Relaxed structures from a DFT study of V on Ir's site at the 1/2⟨110⟩ 60° dislocation in Ir (Fm-3m)

They can include metastable forms and reference structures, such as a clean host or a free molecule. Learned potentials proposed many of the starting structures, and made any amorphous part.

The defect in the dipole's cell (Ir629V), relaxed in PBEsol with the first 429 atoms held:
630
Lattice="41.2196 0 -0.6772 1.2199 26.5685 0.7014 0 0 8.1259" pbc="T T T"
Ir 34.02 0.874 -0.262
Ir 29.19 1.041 -0.292
Ir 24.336 1.26 -0.314
Ir 38.848 0.854 -0.192
Ir 35.643 3.057 -0.193
Ir 30.854 3.17 -0.224
Ir 26.027 3.374 -0.24
Ir 32.51 5.323 -0.163
Ir 27.737 5.492 -0.171
Ir 22.82 5.698 -0.175
Ir 40.429 3.069 -0.131
Ir 37.247 5.254 -0.142
Ir 34.148 7.5 -0.118
Ir 38.822 7.468 -0.115
Ir 29.502 7.641 -0.119
Ir 24.94 7.872 -0.109
Ir 20.484 8.04 -0.073
Ir 35.735 9.694 -0.085
Ir 40.367 9.702 -0.11
Ir 31.114 9.81 -0.072
Ir 26.536 10.019 -0.053
Ir 37.292 11.902 -0.063
Ir 38.824 14.131 -0.053
Ir 40.341 16.377 -0.074
Ir 41.806 18.627 -0.056
Ir 16.011 7.983 0.024
Ir 32.693 11.983 -0.032
Ir 28.119 12.183 -0.007
Ir 34.266 14.157 0.003
Ir 29.71 14.351 0.036
Ir 35.823 16.353 0.028
Ir 31.289 16.51 0.081
Ir 37.31 18.581 0.092
Ir 32.864 18.65 0.14
Ir 28.342 18.902 0.157
Ir 35.217 20.875 0.216
Ir 30.177 21.048 0.21
Ir 11.497 7.925 0.259
Ir 40.238 20.882 0.269
Ir 36.831 23.016 0.337
Ir 31.897 23.159 0.285
Ir 27.056 23.379 0.269
Ir 28.732 25.497 0.338
Ir 8.376 9.992 0.387
Ir 5.27 12.09 0.448
Ir 6.76 14.384 0.36
Ir 3.665 16.476 0.445
Ir 38.463 25.213 0.425
Ir 33.594 25.281 0.363
Ir 2.274 7.549 0.544
Ir 6.922 7.704 0.468
Ir 3.773 9.811 0.503
Ir 2.172 14.21 0.516
Ir 41.779 23.073 0.463
Ir 2.463 0.949 0.604
Ir 3.997 3.19 0.607
Ir 0.762 5.301 0.563
Ir 5.506 5.436 0.586
Ir 0.671 11.952 0.553
Ir 7.292 1.122 0.678
Ir 8.803 3.365 0.669
Ir 10.305 5.602 0.677
Ir 13.699 3.519 0.879
Ir 21.9 1.357 1.022
Ir 18.641 3.585 1.041
Ir 36.431 0.846 1.119
Ir 31.609 0.943 1.074
Ir 26.766 1.15 1.052
Ir 33.252 3.097 1.143
Ir 28.447 3.265 1.122
Ir 23.597 3.489 1.104
Ir 15.245 5.711 1.092
Ir 38.034 3.048 1.187
Ir 34.88 5.274 1.2
Ir 39.614 5.263 1.228
Ir 30.131 5.398 1.186
Ir 25.317 5.599 1.183
Ir 20.22 5.746 1.175
Ir 36.484 7.469 1.239
Ir 41.159 7.496 1.235
Ir 31.819 7.558 1.235
Ir 27.206 7.746 1.238
Ir 18.258 8.008 1.315
Ir 22.705 7.995 1.259
Ir 33.421 9.737 1.276
Ir 38.051 9.682 1.26
Ir 28.818 9.905 1.289
Ir 24.265 10.141 1.319
Ir 34.992 11.925 1.309
Ir 39.591 11.913 1.266
Ir 30.401 12.073 1.334
Ir 36.546 14.123 1.334
Ir 41.104 14.159 1.255
Ir 38.084 16.353 1.338
Ir 3.972 20.985 1.343
Ir 2.131 25.277 1.271
Ir 25.842 12.299 1.363
Ir 31.987 14.239 1.375
Ir 27.432 14.466 1.405
Ir 33.558 16.403 1.414
Ir 39.549 18.618 1.397
Ir 5.482 23.209 1.39
Ir 6.988 25.452 1.382
Ir 13.752 7.978 1.495
Ir 29.015 16.632 1.451
Ir 35.088 18.574 1.476
Ir 30.62 18.785 1.506
Ir 32.638 20.94 1.566
Ir 37.769 20.859 1.583
Ir 27.77 21.151 1.564
Ir 29.471 23.274 1.63
Ir 9.222 7.81 1.74
Ir 10.664 10.097 1.656
Ir 7.565 12.187 1.735
Ir 5.95 16.577 1.71
Ir 39.316 23.04 1.737
Ir 34.341 23.053 1.656
Ir 36.027 25.218 1.743
Ir 31.159 25.386 1.703
Ir 26.309 25.604 1.682
Ir 6.079 9.893 1.807
Ir 4.466 14.286 1.794
Ir 40.907 25.24 1.843
Ir 0.049 0.886 1.904
Ir 1.602 3.119 1.934
Ir 3.131 5.362 1.928
Ir 4.603 7.618 1.871
Ir 1.461 9.747 1.895
Ir 2.972 12.011 1.86
Ir 1.386 16.41 1.887
Ir 2.84 18.652 1.851
Ir 4.875 1.031 1.997
Ir 6.399 3.274 1.99
Ir 7.892 5.521 1.958
Ir 11.224 3.461 2.081
Ir 16.165 3.555 2.34
Ir 12.782 5.647 2.277
Ir 34.02 0.874 2.447
Ir 29.19 1.041 2.416
Ir 24.336 1.26 2.395
Ir 21.138 3.581 2.435
Ir 1.477 20.935 2.418
Ir 38.848 0.854 2.517
Ir 35.643 3.057 2.515
Ir 30.854 3.17 2.485
Ir 26.027 3.374 2.469
Ir 32.51 5.323 2.546
Ir 27.737 5.492 2.538
Ir 17.706 5.741 2.507
Ir 22.82 5.698 2.534
Ir 40.429 3.069 2.577
Ir 37.247 5.254 2.567
Ir 34.148 7.5 2.59
Ir 38.822 7.468 2.594
Ir 29.502 7.641 2.589
Ir 24.94 7.872 2.6
Ir 20.484 8.04 2.636
Ir 35.735 9.694 2.624
Ir 40.367 9.702 2.598
Ir 31.114 9.81 2.636
Ir 37.292 11.902 2.645
Ir 40.341 16.377 2.635
Ir 16.011 7.983 2.732
Ir 26.536 10.019 2.656
Ir 32.693 11.983 2.677
Ir 28.119 12.183 2.702
Ir 38.824 14.131 2.655
Ir 34.266 14.157 2.712
Ir 29.71 14.351 2.745
Ir 35.823 16.353 2.737
Ir 41.806 18.627 2.653
Ir 3.046 23.114 2.665
Ir 4.559 25.355 2.693
Ir 31.289 16.51 2.79
Ir 37.31 18.581 2.8
Ir 32.864 18.65 2.849
Ir 28.342 18.902 2.866
Ir 35.217 20.875 2.925
Ir 30.177 21.048 2.919
Ir 11.497 7.925 2.968
Ir 40.238 20.882 2.977
Ir 36.831 23.016 3.045
Ir 31.897 23.159 2.993
Ir 27.056 23.379 2.977
Ir 28.732 25.497 3.046
Ir 8.376 9.992 3.096
Ir 6.76 14.384 3.069
Ir 5.106 18.754 3.079
Ir 38.463 25.213 3.134
Ir 33.594 25.281 3.072
Ir 6.922 7.704 3.177
Ir 3.773 9.811 3.212
Ir 5.27 12.09 3.156
Ir 2.172 14.21 3.225
Ir 3.665 16.476 3.154
Ir 41.779 23.073 3.171
Ir 2.463 0.949 3.312
Ir 3.997 3.19 3.316
Ir 0.762 5.301 3.272
Ir 5.506 5.436 3.295
Ir 2.274 7.549 3.253
Ir 0.671 11.952 3.262
Ir 7.292 1.122 3.386
Ir 8.803 3.365 3.377
Ir 10.305 5.602 3.386
Ir 13.699 3.519 3.587
Ir 21.9 1.357 3.731
Ir 18.641 3.585 3.749
Ir 36.431 0.846 3.828
Ir 31.609 0.943 3.783
Ir 26.766 1.15 3.761
Ir 28.447 3.265 3.831
Ir 23.597 3.489 3.813
Ir 15.245 5.711 3.801
Ir 38.034 3.048 3.895
Ir 33.252 3.097 3.852
Ir 34.88 5.274 3.908
Ir 39.614 5.263 3.937
Ir 30.131 5.398 3.894
Ir 25.317 5.599 3.892
Ir 20.22 5.746 3.883
Ir 36.484 7.469 3.947
Ir 41.159 7.496 3.944
Ir 31.819 7.558 3.943
Ir 27.206 7.746 3.947
Ir 18.258 8.008 4.023
Ir 22.705 7.995 3.968
Ir 33.421 9.737 3.985
Ir 38.051 9.682 3.968
Ir 28.818 9.905 3.998
Ir 24.265 10.141 4.028
Ir 34.992 11.925 4.018
Ir 39.591 11.913 3.974
Ir 30.401 12.073 4.043
Ir 36.546 14.123 4.043
Ir 41.104 14.159 3.963
Ir 38.084 16.353 4.047
Ir 2.131 25.277 3.98
Ir 25.842 12.299 4.071
Ir 31.987 14.239 4.084
Ir 27.432 14.466 4.114
Ir 33.558 16.403 4.122
Ir 39.549 18.618 4.106
Ir 3.972 20.985 4.051
Ir 5.482 23.209 4.098
Ir 6.988 25.452 4.091
Ir 13.752 7.978 4.203
Ir 29.015 16.632 4.16
Ir 35.088 18.574 4.184
Ir 30.62 18.785 4.215
Ir 32.638 20.94 4.275
Ir 37.769 20.859 4.292
Ir 27.77 21.151 4.273
Ir 29.471 23.274 4.339
Ir 9.222 7.81 4.449
Ir 10.664 10.097 4.365
Ir 7.565 12.187 4.444
Ir 5.95 16.577 4.419
Ir 39.316 23.04 4.446
Ir 34.341 23.053 4.365
Ir 31.159 25.386 4.411
Ir 26.309 25.604 4.39
Ir 6.079 9.893 4.516
Ir 4.466 14.286 4.503
Ir 36.027 25.218 4.452
Ir 0.049 0.886 4.613
Ir 1.602 3.119 4.642
Ir 3.131 5.362 4.637
Ir 4.603 7.618 4.579
Ir 1.461 9.747 4.604
Ir 2.972 12.011 4.569
Ir 1.386 16.41 4.595
Ir 2.84 18.652 4.56
Ir 40.907 25.24 4.552
Ir 4.875 1.031 4.705
Ir 6.399 3.274 4.699
Ir 7.892 5.521 4.667
Ir 11.224 3.461 4.79
Ir 16.165 3.555 5.048
Ir 12.782 5.647 4.985
Ir 29.19 1.041 5.125
Ir 24.336 1.26 5.103
Ir 21.138 3.581 5.144
Ir 1.477 20.935 5.127
Ir 34.02 0.874 5.156
Ir 38.848 0.854 5.226
Ir 35.643 3.057 5.224
Ir 30.854 3.17 5.194
Ir 26.027 3.374 5.178
Ir 27.737 5.492 5.246
Ir 17.706 5.741 5.216
Ir 22.82 5.698 5.243
Ir 40.429 3.069 5.286
Ir 32.51 5.323 5.254
Ir 37.247 5.254 5.275
Ir 34.148 7.5 5.299
Ir 38.822 7.468 5.302
Ir 29.502 7.641 5.298
Ir 24.94 7.872 5.308
Ir 20.484 8.04 5.344
Ir 35.735 9.694 5.333
Ir 40.367 9.702 5.307
Ir 31.114 9.81 5.345
Ir 40.341 16.377 5.343
Ir 16.011 7.983 5.441
Ir 26.536 10.019 5.365
Ir 37.292 11.902 5.354
Ir 32.693 11.983 5.385
Ir 28.119 12.183 5.411
Ir 38.824 14.131 5.364
Ir 34.266 14.157 5.42
Ir 35.823 16.353 5.446
Ir 41.806 18.627 5.361
Ir 3.046 23.114 5.374
Ir 4.559 25.355 5.402
Ir 29.71 14.351 5.454
Ir 31.289 16.51 5.499
Ir 37.31 18.581 5.509
Ir 32.864 18.65 5.557
Ir 28.342 18.902 5.574
Ir 35.217 20.875 5.634
Ir 30.177 21.048 5.628
Ir 11.497 7.925 5.676
Ir 40.238 20.882 5.686
Ir 31.897 23.159 5.702
Ir 27.056 23.379 5.686
Ir 8.376 9.992 5.804
Ir 6.76 14.384 5.778
Ir 5.106 18.754 5.788
Ir 36.831 23.016 5.754
Ir 38.463 25.213 5.842
Ir 33.594 25.281 5.78
Ir 28.732 25.497 5.755
Ir 6.922 7.704 5.885
Ir 3.773 9.811 5.921
Ir 5.27 12.09 5.865
Ir 2.172 14.21 5.933
Ir 3.665 16.476 5.862
Ir 41.779 23.073 5.88
Ir 2.463 0.949 6.021
Ir 3.997 3.19 6.024
Ir 0.762 5.301 5.981
Ir 5.506 5.436 6.003
Ir 2.274 7.549 5.961
Ir 0.671 11.952 5.971
Ir 7.292 1.122 6.095
Ir 8.803 3.365 6.086
Ir 10.305 5.602 6.094
Ir 13.699 3.519 6.296
Ir 21.9 1.357 6.439
Ir 36.431 0.846 6.537
Ir 31.609 0.943 6.492
Ir 26.766 1.15 6.47
Ir 28.447 3.265 6.539
Ir 23.597 3.489 6.521
Ir 18.641 3.585 6.458
Ir 15.245 5.711 6.509
Ir 38.034 3.048 6.604
Ir 33.252 3.097 6.561
Ir 34.88 5.274 6.617
Ir 39.614 5.263 6.645
Ir 30.131 5.398 6.603
Ir 25.317 5.599 6.6
Ir 20.22 5.746 6.592
Ir 36.484 7.469 6.656
Ir 41.159 7.496 6.652
Ir 31.819 7.558 6.652
Ir 27.206 7.746 6.655
Ir 18.258 8.008 6.732
Ir 22.705 7.995 6.677
Ir 33.421 9.737 6.694
Ir 38.051 9.682 6.677
Ir 28.818 9.905 6.707
Ir 24.265 10.141 6.737
Ir 34.992 11.925 6.726
Ir 39.591 11.913 6.683
Ir 41.104 14.159 6.672
Ir 2.131 25.277 6.689
Ir 30.401 12.073 6.752
Ir 25.842 12.299 6.78
Ir 36.546 14.123 6.752
Ir 31.987 14.239 6.792
Ir 27.432 14.466 6.823
Ir 33.558 16.403 6.831
Ir 38.084 16.353 6.755
Ir 39.549 18.618 6.814
Ir 3.972 20.985 6.76
Ir 5.482 23.209 6.807
Ir 6.988 25.452 6.799
Ir 13.752 7.978 6.912
Ir 29.015 16.632 6.869
Ir 35.088 18.574 6.893
Ir 30.62 18.785 6.923
Ir 32.638 20.94 6.983
Ir 37.769 20.859 7.001
Ir 27.77 21.151 6.981
Ir 29.471 23.274 7.048
Ir 10.664 10.097 7.074
Ir 5.95 16.577 7.128
Ir 34.341 23.053 7.074
Ir 31.159 25.386 7.12
Ir 26.309 25.604 7.099
Ir 9.222 7.81 7.158
Ir 6.079 9.893 7.224
Ir 7.565 12.187 7.153
Ir 4.466 14.286 7.211
Ir 39.316 23.04 7.155
Ir 36.027 25.218 7.16
Ir 0.049 0.886 7.322
Ir 3.131 5.362 7.346
Ir 4.603 7.618 7.288
Ir 1.461 9.747 7.313
Ir 2.972 12.011 7.277
Ir 1.386 16.41 7.304
Ir 2.84 18.652 7.269
Ir 40.907 25.24 7.261
Ir 4.875 1.031 7.414
Ir 1.602 3.119 7.351
Ir 6.399 3.274 7.407
Ir 7.892 5.521 7.376
Ir 11.224 3.461 7.498
Ir 12.782 5.647 7.694
Ir 16.165 3.555 7.757
Ir 1.477 20.935 7.836
Ir 21.138 3.581 7.852
Ir 17.706 5.741 7.925
Ir 3.046 23.114 8.083
Ir 4.559 25.355 8.11
Ir 5.106 18.754 8.497
Ir 21.998 10.23 -0.011
Ir 23.564 12.403 0.024
Ir 17.474 10.245 0.074
Ir 19.004 12.487 0.069
Ir 25.146 14.57 0.064
Ir 15.955 14.689 0.139
Ir 20.552 14.697 0.09
Ir 26.727 16.74 0.108
Ir 22.116 16.888 0.12
Ir 12.946 10.178 0.213
Ir 14.444 12.433 0.158
Ir 11.352 14.571 0.23
Ir 23.711 19.074 0.159
Ir 25.382 21.241 0.207
Ir 9.859 12.287 0.304
Ir 23.892 25.695 0.313
Ir 12.148 1.301 0.775
Ir 17.028 1.386 0.948
Ir 19.732 10.262 1.378
Ir 21.284 12.47 1.398
Ir 22.851 14.65 1.431
Ir 15.215 10.219 1.49
Ir 16.725 12.467 1.462
Ir 13.654 14.64 1.535
Ir 18.254 14.694 1.458
Ir 24.427 16.827 1.469
Ir 15.175 16.898 1.514
Ir 19.796 16.925 1.481
Ir 12.029 19.035 1.531
Ir 26.034 19 1.512
Ir 21.392 19.121 1.506
Ir 8.789 21.142 1.482
Ir 13.544 21.281 1.503
Ir 18.267 21.345 1.531
Ir 10.291 23.387 1.457
Ir 15.076 23.531 1.508
Ir 11.82 25.629 1.455
Ir 12.154 12.373 1.579
Ir 9.054 14.483 1.645
Ir 10.547 16.768 1.585
Ir 7.401 18.868 1.625
Ir 16.706 19.132 1.556
Ir 23.006 21.307 1.555
Ir 24.652 23.468 1.613
Ir 19.864 23.553 1.581
Ir 16.653 25.742 1.566
Ir 21.482 25.748 1.647
Ir 9.72 1.217 2.072
Ir 14.585 1.353 2.226
Ir 19.468 1.397 2.348
Ir 21.997 10.23 2.698
Ir 23.564 12.403 2.733
Ir 17.474 10.246 2.783
Ir 19.004 12.484 2.779
Ir 25.146 14.57 2.773
Ir 20.547 14.699 2.8
Ir 26.727 16.741 2.816
Ir 22.113 16.892 2.829
Ir 6.396 21.054 2.808
Ir 11.171 21.218 2.85
Ir 7.888 23.301 2.781
Ir 12.693 23.461 2.838
Ir 9.408 25.544 2.773
Ir 12.946 10.178 2.921
Ir 14.445 12.431 2.866
Ir 11.35 14.571 2.938
Ir 15.954 14.689 2.85
Ir 12.861 16.842 2.899
Ir 17.479 16.945 2.866
Ir 9.711 18.96 2.924
Ir 14.396 19.096 2.888
Ir 19.019 19.141 2.881
Ir 23.715 19.074 2.869
Ir 25.381 21.241 2.916
Ir 15.914 21.309 2.888
Ir 20.632 21.34 2.901
Ir 17.473 23.549 2.906
Ir 14.233 25.7 2.859
Ir 9.859 12.287 3.013
Ir 8.244 16.679 2.994
Ir 22.258 23.528 2.953
Ir 23.893 25.695 3.022
Ir 19.068 25.761 2.969
Ir 12.146 1.304 3.485
Ir 17.028 1.385 3.657
Ir 19.732 10.258 4.088
Ir 21.284 12.469 4.106
Ir 22.85 14.65 4.139
Ir 15.216 10.219 4.199
Ir 16.725 12.473 4.17
Ir 13.646 14.624 4.242
Ir 18.249 14.709 4.173
Ir 24.426 16.827 4.177
Ir 15.185 16.916 4.221
Ir 19.798 16.924 4.19
Ir 12.042 19.034 4.244
Ir 26.037 19.001 4.222
V 16.708 19.131 4.218
Ir 21.378 19.123 4.22
Ir 8.79 21.141 4.19
Ir 13.542 21.282 4.213
Ir 18.251 21.328 4.237
Ir 10.292 23.387 4.165
Ir 15.084 23.518 4.223
Ir 11.821 25.628 4.164
Ir 12.155 12.374 4.288
Ir 10.55 16.77 4.292
Ir 7.398 18.868 4.335
Ir 23.001 21.305 4.263
Ir 24.652 23.467 4.322
Ir 19.877 23.567 4.289
Ir 16.652 25.738 4.274
Ir 9.054 14.483 4.354
Ir 21.481 25.747 4.356
Ir 9.72 1.217 4.781
Ir 14.584 1.353 4.933
Ir 19.468 1.397 5.056
Ir 21.996 10.23 5.407
Ir 23.564 12.403 5.441
Ir 17.474 10.246 5.491
Ir 19.004 12.484 5.485
Ir 25.146 14.57 5.481
Ir 20.547 14.698 5.508
Ir 26.727 16.741 5.525
Ir 17.48 16.946 5.54
Ir 22.113 16.892 5.537
Ir 6.396 21.055 5.516
Ir 7.888 23.301 5.489
Ir 12.692 23.461 5.547
Ir 9.408 25.544 5.481
Ir 12.946 10.178 5.63
Ir 14.445 12.431 5.576
Ir 11.35 14.571 5.648
Ir 15.954 14.69 5.554
Ir 12.861 16.843 5.603
Ir 9.711 18.96 5.63
Ir 14.396 19.096 5.562
Ir 19.021 19.14 5.555
Ir 23.715 19.074 5.575
Ir 11.171 21.217 5.558
Ir 25.382 21.241 5.623
Ir 15.913 21.311 5.563
Ir 20.633 21.339 5.605
Ir 17.473 23.548 5.61
Ir 14.233 25.7 5.564
Ir 9.859 12.287 5.722
Ir 8.244 16.679 5.702
Ir 22.258 23.528 5.663
Ir 23.893 25.695 5.731
Ir 19.068 25.762 5.679
Ir 12.149 1.301 6.195
Ir 17.028 1.386 6.366
Ir 19.732 10.261 6.798
Ir 21.284 12.469 6.814
Ir 22.851 14.65 6.847
Ir 15.215 10.218 6.907
Ir 16.725 12.467 6.878
Ir 13.654 14.64 6.948
Ir 18.253 14.695 6.886
Ir 24.427 16.827 6.886
Ir 15.175 16.898 6.928
Ir 19.796 16.926 6.902
Ir 26.034 19.001 6.932
Ir 16.708 19.13 6.881
Ir 21.392 19.122 6.934
Ir 8.789 21.142 6.898
Ir 13.544 21.28 6.925
Ir 18.267 21.345 6.946
Ir 10.291 23.387 6.873
Ir 15.076 23.531 6.937
Ir 11.82 25.629 6.872
Ir 12.154 12.373 6.997
Ir 10.547 16.767 7.001
Ir 7.401 18.868 7.045
Ir 12.028 19.034 6.959
Ir 23.006 21.307 6.971
Ir 24.653 23.468 7.031
Ir 19.864 23.553 6.994
Ir 16.654 25.742 6.982
Ir 9.054 14.483 7.063
Ir 21.482 25.748 7.065
Ir 9.718 1.217 7.489
Ir 14.584 1.353 7.642
Ir 19.468 1.397 7.765
Ir 6.395 21.056 8.225
Ir 7.888 23.301 8.198
Ir 9.407 25.544 8.19
Ir 12.861 16.844 8.313
Ir 17.486 16.927 8.266
Ir 9.715 18.96 8.34
Ir 14.378 19.096 8.288
Ir 19.038 19.138 8.281
Ir 11.167 21.222 8.266
Ir 15.904 21.325 8.287
Ir 20.633 21.338 8.316
Ir 12.686 23.462 8.255
Ir 17.471 23.547 8.321
Ir 14.235 25.696 8.275
Ir 8.244 16.679 8.411
Ir 22.257 23.528 8.371
Ir 19.069 25.76 8.387

The defect in the perfect supercell (Ir242V), relaxed in PBEsol with the first 39 atoms held:
243
Lattice="21.1117 0 1.3543 11.7287 19.9043 1.3543 0 0 8.1259" pbc="T T T"
Ir 7.037 6.635 1.354
Ir 8.601 8.846 1.354
Ir 7.819 4.423 2.709
Ir 9.383 6.635 2.709
Ir 6.255 8.846 2.709
Ir 10.947 8.846 2.709
Ir 25.021 8.846 2.709
Ir 17.202 11.058 2.709
Ir 21.894 11.058 2.709
Ir 18.766 13.27 2.709
Ir 20.33 15.481 2.709
Ir 7.037 6.635 4.063
Ir 8.601 8.846 4.063
Ir 19.548 11.058 4.063
Ir 21.112 13.27 4.063
Ir 7.819 4.423 5.417
Ir 9.383 6.635 5.417
Ir 6.255 8.846 5.417
Ir 10.947 8.846 5.417
Ir 25.021 8.846 5.417
Ir 17.202 11.058 5.417
Ir 21.894 11.058 5.417
Ir 18.766 13.27 5.417
Ir 20.33 15.481 5.417
Ir 7.037 6.635 6.772
Ir 8.601 8.846 6.772
Ir 19.548 11.058 6.772
Ir 21.112 13.27 6.772
Ir 7.819 4.423 8.126
Ir 9.383 6.635 8.126
Ir 6.255 8.846 8.126
Ir 10.947 8.846 8.126
Ir 25.021 8.846 8.126
Ir 17.202 11.058 8.126
Ir 21.894 11.058 8.126
Ir 18.766 13.27 8.126
Ir 20.33 15.481 8.126
Ir 19.548 11.058 9.48
Ir 21.112 13.27 9.48
Ir 16.444 0 1.338
Ir 17.991 2.187 1.338
Ir 2.356 -0.001 1.359
Ir 7.035 0 1.355
Ir 11.728 -0.001 1.353
Ir 3.909 2.212 1.353
Ir 8.602 2.211 1.354
Ir 13.297 2.209 1.354
Ir 5.474 4.424 1.354
Ir 10.165 4.423 1.354
Ir 14.86 4.42 1.354
Ir 11.729 6.634 1.354
Ir 16.42 6.635 1.353
Ir 13.293 8.845 1.354
Ir 10.164 11.058 1.354
Ir 14.855 11.059 1.354
Ir 11.729 13.269 1.353
Ir 13.289 15.484 1.354
Ir 4.688 0.001 2.709
Ir 9.385 0 2.71
Ir 14.064 0 2.714
Ir 18.767 0.001 2.662
Ir 1.559 2.207 2.708
Ir 6.255 2.213 2.708
Ir 10.946 2.212 2.708
Ir 15.645 2.206 2.71
Ir 20.325 2.205 2.706
Ir 3.126 4.422 2.708
Ir 12.511 4.423 2.708
Ir 17.198 4.432 2.714
Ir 21.89 4.419 2.706
Ir 4.691 6.634 2.708
Ir 14.074 6.634 2.708
Ir 18.767 6.634 2.708
Ir 23.456 6.634 2.708
Ir 15.639 8.844 2.71
Ir 20.33 8.847 2.709
Ir 7.819 11.057 2.709
Ir 12.51 11.06 2.71
Ir 26.585 11.058 2.709
Ir 9.382 13.269 2.708
Ir 14.075 13.27 2.708
Ir 23.457 13.27 2.709
Ir 28.15 13.27 2.71
Ir 10.95 15.471 2.715
Ir 15.638 15.482 2.708
Ir 25.021 15.482 2.71
Ir 29.715 15.487 2.707
Ir 12.504 17.697 2.711
Ir 17.202 17.693 2.709
Ir 21.894 17.692 2.709
Ir 26.59 17.697 2.707
Ir 31.269 17.715 2.693
Ir 2.356 0 4.057
Ir 7.036 0 4.062
Ir 11.732 0 4.063
Ir 16.427 0.002 4.062
Ir 21.105 -0.002 4.064
Ir 3.909 2.213 4.063
Ir 8.601 2.212 4.063
Ir 13.294 2.214 4.062
Ir 17.984 2.204 4.063
Ir 5.474 4.424 4.063
Ir 10.165 4.423 4.063
Ir 14.854 4.421 4.063
Ir 19.545 4.417 4.062
Ir 11.728 6.635 4.063
Ir 16.422 6.631 4.063
Ir 21.111 6.634 4.062
Ir 13.292 8.848 4.063
Ir 17.985 8.847 4.063
Ir 22.676 8.847 4.063
Ir 10.164 11.058 4.063
Ir 14.858 11.057 4.063
Ir 24.24 11.058 4.063
Ir 11.727 13.273 4.063
Ir 16.421 13.269 4.063
Ir 25.804 13.271 4.064
Ir 13.295 15.483 4.063
Ir 17.984 15.481 4.063
Ir 22.675 15.481 4.063
Ir 27.37 15.485 4.061
Ir 14.855 17.691 4.064
Ir 19.549 17.692 4.063
Ir 24.24 17.691 4.063
Ir 28.936 17.7 4.063
Ir 4.692 0.001 5.419
Ir 9.386 0 5.416
Ir 14.065 0 5.412
Ir 1.559 2.208 5.419
Ir 6.255 2.212 5.417
Ir 10.947 2.212 5.417
Ir 15.646 2.207 5.415
Ir 20.325 2.204 5.417
Ir 3.128 4.422 5.416
Ir 12.511 4.423 5.418
Ir 17.199 4.433 5.411
Ir 21.891 4.419 5.419
Ir 4.692 6.635 5.417
Ir 14.074 6.634 5.418
Ir 18.767 6.635 5.418
Ir 23.457 6.634 5.417
Ir 15.639 8.844 5.416
Ir 20.33 8.847 5.417
Ir 7.819 11.057 5.417
Ir 12.51 11.06 5.416
Ir 26.585 11.057 5.418
Ir 9.382 13.27 5.418
Ir 14.075 13.27 5.418
Ir 23.458 13.27 5.417
Ir 28.15 13.271 5.418
Ir 10.951 15.472 5.412
Ir 15.638 15.481 5.418
Ir 25.023 15.482 5.418
Ir 29.716 15.488 5.418
Ir 12.504 17.698 5.416
Ir 17.203 17.692 5.418
Ir 21.894 17.692 5.418
Ir 26.59 17.697 5.418
Ir 31.277 17.7 5.417
Ir 18.765 -0.001 5.464
Ir 2.342 0.001 6.772
Ir 7.037 0 6.772
Ir 11.729 0 6.773
Ir 16.445 0 6.788
Ir 21.088 0 6.788
Ir 3.905 2.211 6.771
Ir 8.601 2.211 6.771
Ir 13.297 2.209 6.771
Ir 17.992 2.189 6.787
Ir 5.473 4.423 6.771
Ir 10.165 4.423 6.771
Ir 14.86 4.42 6.772
Ir 19.546 4.417 6.773
Ir 11.729 6.634 6.771
Ir 16.42 6.635 6.773
Ir 21.111 6.635 6.77
Ir 13.293 8.845 6.772
Ir 17.985 8.847 6.772
Ir 22.676 8.847 6.771
Ir 10.164 11.058 6.772
Ir 14.856 11.059 6.772
Ir 24.24 11.058 6.772
Ir 11.729 13.269 6.773
Ir 16.42 13.27 6.772
Ir 25.804 13.271 6.772
Ir 13.289 15.484 6.772
Ir 17.984 15.482 6.772
Ir 22.675 15.48 6.772
Ir 27.37 15.485 6.774
Ir 14.852 17.695 6.772
Ir 19.548 17.693 6.772
Ir 24.24 17.692 6.773
Ir 28.936 17.7 6.774
Ir 4.691 0 8.125
Ir 9.384 0 8.126
Ir 14.079 -0.001 8.126
V 18.765 -0.001 8.125
Ir 1.559 2.208 8.123
Ir 6.255 2.212 8.125
Ir 10.948 2.211 8.126
Ir 15.643 2.209 8.125
Ir 20.311 2.185 8.124
Ir 3.128 4.422 8.127
Ir 12.512 4.422 8.126
Ir 17.204 4.419 8.126
Ir 21.901 4.433 8.125
Ir 4.691 6.635 8.126
Ir 14.075 6.633 8.126
Ir 18.766 6.63 8.126
Ir 23.456 6.633 8.126
Ir 15.639 8.847 8.126
Ir 20.33 8.846 8.126
Ir 7.819 11.058 8.126
Ir 12.51 11.057 8.126
Ir 26.587 11.059 8.126
Ir 9.383 13.274 8.126
Ir 14.074 13.271 8.126
Ir 23.458 13.269 8.126
Ir 28.151 13.27 8.125
Ir 10.944 15.485 8.126
Ir 15.637 15.482 8.126
Ir 25.021 15.482 8.125
Ir 29.715 15.487 8.128
Ir 12.506 17.696 8.127
Ir 17.201 17.693 8.126
Ir 21.894 17.692 8.127
Ir 26.59 17.697 8.129
Ir 31.27 17.717 8.143
Ir 21.087 0 9.463
Ir 19.546 4.417 9.478
Ir 21.11 6.634 9.481
Ir 17.985 8.846 9.48
Ir 22.675 8.846 9.48
Ir 24.241 11.06 9.48
Ir 16.42 13.27 9.48
Ir 25.805 13.272 9.481
Ir 17.984 15.482 9.48
Ir 22.676 15.481 9.481
Ir 27.36 15.471 9.481
Ir 14.852 17.695 9.481
Ir 19.548 17.694 9.481
Ir 24.244 17.693 9.481
Ir 28.949 17.719 9.482
